Relaxed structures: La2AuAl6Ge4

One point defect at a time was put into La2AuAl6Ge4: Al-on-Ge antisite (site 1 of 2); Au vacancy; Al-on-Au antisite. The perfect cell has 52 atoms. Its lattice was held, and the atoms relaxed.

La2AuAl6Ge4 (R-3m), relaxed in PBEsol:
{"group": "R-3m", "cell": {"a": 4.251, "c": 52.454}, "sites": [["Al", "6c", 0, 0, 0.0495], ["Al", "6c", 0, 0, 0.1848], ["Al", "6c", 0, 0, 0.3183], ["Au", "3a", 0, 0, 0], ["Ge", "6c", 0, 0, 0.1359], ["Ge", "6c", 0, 0, 0.2684], ["La", "6c", 0, 0, 0.4335]]}

La2AuAl6Ge4 (R-3m), relaxed in r2SCAN+D3(BJ)-ATM:
{"group": "R-3m", "cell": {"a": 4.243, "c": 53.023}, "sites": [["Al", "6c", 0, 0, 0.0487], ["Al", "6c", 0, 0, 0.1845], ["Al", "6c", 0, 0, 0.3186], ["Au", "3a", 0, 0, 0], ["Ge", "6c", 0, 0, 0.1363], ["Ge", "6c", 0, 0, 0.2693], ["La", "6c", 0, 0, 0.4331]]}

A neutral Al-on-Ge antisite (site 1 of 2) in La2AuAl6Ge4 (R-3m), 52-atom cell, relaxed in r2SCAN:
{"group": "R3m", "cell": {"a": 8.52, "c": 53.21}, "sites": [["Al", "3a", 0, 0, 0.1813], ["Al", "3a", 0, 0, 0.3161], ["Al", "3a", 0, 0, 0.3652], ["Al", "3a", 0, 0, 0.4512], ["Al", "3a", 0, 0, 0.5484], ["Al", "3a", 0, 0, 0.6846], ["Al", "3a", 0, 0, 0.8188], ["Al", "9b", 0.0001, 0.5001, 0.8186], ["Al", "9b", 0.0002, 0.5001, 0.1813], ["Al", "9b", 0.1667, 0.3335, 0.8819], ["Al", "9b", 0.1671, 0.3342, 0.7849], ["Al", "9b", 0.1673, 0.3345, 0.6489], ["Al", "9b", 0.1676, 0.3353, 0.018], ["Au", "3a", 0, 0, 0.4999], ["Au", "9b", 0.1667, 0.3334, 0.8334], ["Ge", "3a", 0, 0, 0.2307], ["Ge", "3a", 0, 0, 0.6363], ["Ge", "3a", 0, 0, 0.7696], ["Ge", "9b", 0.0003, 0.5002, 0.7693], ["Ge", "9b", 0.0005, 0.5002, 0.2306], ["Ge", "9b", 0.0006, 0.5003, 0.6357], ["Ge", "9b", 0.1673, 0.3346, 0.697], ["La", "3a", 0, 0, 0.067], ["La", "3a", 0, 0, 0.9325], ["La", "9b", 0.0002, 0.5001, 0.933], ["La", "9b", 0.168, 0.3359, 0.4003]]}

A neutral Al-on-Ge antisite (site 1 of 2) in La2AuAl6Ge4 (R-3m), 52-atom cell, relaxed in PBEsol:
{"group": "R3m", "cell": {"a": 8.503, "c": 52.454}, "sites": [["Al", "3a", 0, 0, 0.0493], ["Al", "3a", 0, 0, 0.185], ["Al", "3a", 0, 0, 0.3185], ["Al", "3a", 0, 0, 0.6818], ["Al", "3a", 0, 0, 0.8156], ["Al", "3a", 0, 0, 0.8657], ["Al", "3a", 0, 0, 0.9503], ["Al", "9b", 0.0001, 0.5, 0.3182], ["Al", "9b", 0.0004, 0.5002, 0.6816], ["Al", "9b", 0.1667, 0.3335, 0.3828], ["Al", "9b", 0.1672, 0.3345, 0.284], ["Al", "9b", 0.1673, 0.3345, 0.1485], ["Al", "9b", 0.1676, 0.3352, 0.5183], ["Au", "3a", 0, 0, 0.9998], ["Au", "9b", 0.1668, 0.3336, 0.3334], ["Ge", "3a", 0, 0, 0.136], ["Ge", "3a", 0, 0, 0.2688], ["Ge", "3a", 0, 0, 0.7317], ["Ge", "9b", 0.0001, 0.5, 0.2684], ["Ge", "9b", 0.0003, 0.5001, 0.1352], ["Ge", "9b", 0.0004, 0.5002, 0.7314], ["Ge", "9b", 0.1674, 0.3347, 0.1975], ["La", "3a", 0, 0, 0.4328], ["La", "3a", 0, 0, 0.5667], ["La", "9b", 0.1668, 0.3336, 0.7666], ["La", "9b", 0.1685, 0.337, 0.9001]]}

A neutral Au vacancy in La2AuAl6Ge4 (R-3m), 52-atom cell, relaxed in r2SCAN:
{"group": "R-3m", "cell": {"a": 8.52, "c": 53.21}, "sites": [["Al", "6c", 0, 0, 0.0443], ["Al", "6c", 0, 0, 0.1848], ["Al", "6c", 0, 0, 0.3191], ["Al", "18h", 0.0003, 0.5002, 0.0485], ["Al", "18h", 0.0005, 0.5003, 0.1844], ["Al", "18h", 0.0123, 0.5061, 0.6803], ["Au", "9e", 0, 0.5, 0], ["Ge", "6c", 0, 0, 0.1365], ["Ge", "6c", 0, 0, 0.2692], ["Ge", "18h", 0.0009, 0.5004, 0.1361], ["Ge", "18h", 0.0049, 0.5024, 0.73], ["La", "6c", 0, 0, 0.4323], ["La", "18h", 0.0007, 0.5003, 0.5672]]}

A neutral Au vacancy in La2AuAl6Ge4 (R-3m), 52-atom cell, relaxed in PBEsol:
{"group": "R-3m", "cell": {"a": 8.503, "c": 52.454}, "sites": [["Al", "6c", 0, 0, 0.0448], ["Al", "6c", 0, 0, 0.1852], ["Al", "6c", 0, 0, 0.3189], ["Al", "18h", 0.0004, 0.5002, 0.0493], ["Al", "18h", 0.0007, 0.5003, 0.1847], ["Al", "18h", 0.0127, 0.5064, 0.6805], ["Au", "9e", 0, 0.5, 0], ["Ge", "6c", 0, 0, 0.1361], ["Ge", "6c", 0, 0, 0.2683], ["Ge", "18h", 0.0012, 0.5006, 0.1356], ["Ge", "18h", 0.0057, 0.5028, 0.7309], ["La", "6c", 0, 0, 0.4324], ["La", "18h", 0.0005, 0.5003, 0.5669]]}

A neutral Al-on-Au antisite in La2AuAl6Ge4 (R-3m), 52-atom cell, relaxed in r2SCAN:
{"group": "R-3m", "cell": {"a": 8.52, "c": 53.21}, "sites": [["Al", "3a", 0, 0, 0], ["Al", "6c", 0, 0, 0.0503], ["Al", "6c", 0, 0, 0.1846], ["Al", "6c", 0, 0, 0.3182], ["Al", "18h", 0.0002, 0.5001, 0.1845], ["Al", "18h", 0.0017, 0.5008, 0.9512], ["Al", "18h", 0.0081, 0.504, 0.3183], ["Au", "9e", 0, 0.5, 0], ["Ge", "6c", 0, 0, 0.1365], ["Ge", "6c", 0, 0, 0.2691], ["Ge", "18h", 0.0003, 0.5001, 0.7305], ["Ge", "18h", 0.0006, 0.5003, 0.1363], ["La", "6c", 0, 0, 0.433], ["La", "18h", 0.0005, 0.5002, 0.4334]]}

A neutral Al-on-Au antisite in La2AuAl6Ge4 (R-3m), 52-atom cell, relaxed in PBEsol:
{"group": "R-3m", "cell": {"a": 8.503, "c": 52.454}, "sites": [["Al", "3a", 0, 0, 0], ["Al", "6c", 0, 0, 0.051], ["Al", "6c", 0, 0, 0.185], ["Al", "6c", 0, 0, 0.318], ["Al", "18h", 0.0003, 0.5001, 0.1848], ["Al", "18h", 0.0016, 0.5008, 0.9504], ["Al", "18h", 0.0076, 0.5038, 0.3181], ["Au", "9e", 0, 0.5, 0], ["Ge", "6c", 0, 0, 0.1361], ["Ge", "6c", 0, 0, 0.2682], ["Ge", "18h", 0.0001, 0.5001, 0.7314], ["Ge", "18h", 0.0006, 0.5003, 0.1359], ["La", "6c", 0, 0, 0.4332], ["La", "18h", 0.0002, 0.5001, 0.4336]]}

A neutral Al-on-Au antisite in La2AuAl6Ge4 (R-3m), 52-atom cell, relaxed in r2SCAN+D3(BJ)-ATM:
{"group": "R-3m", "cell": {"a": 8.486, "c": 53.023}, "sites": [["Al", "3a", 0, 0, 0], ["Al", "6c", 0, 0, 0.0503], ["Al", "6c", 0, 0, 0.1847], ["Al", "6c", 0, 0, 0.3181], ["Al", "18h", 0.0002, 0.5001, 0.1845], ["Al", "18h", 0.0017, 0.5009, 0.9511], ["Al", "18h", 0.0078, 0.5039, 0.3183], ["Au", "9e", 0, 0.5, 0], ["Ge", "6c", 0, 0, 0.1364], ["Ge", "6c", 0, 0, 0.2691], ["Ge", "18h", 0.0003, 0.5002, 0.7305], ["Ge", "18h", 0.0006, 0.5003, 0.1363], ["La", "6c", 0, 0, 0.433], ["La", "18h", 0.0004, 0.5002, 0.4333]]}
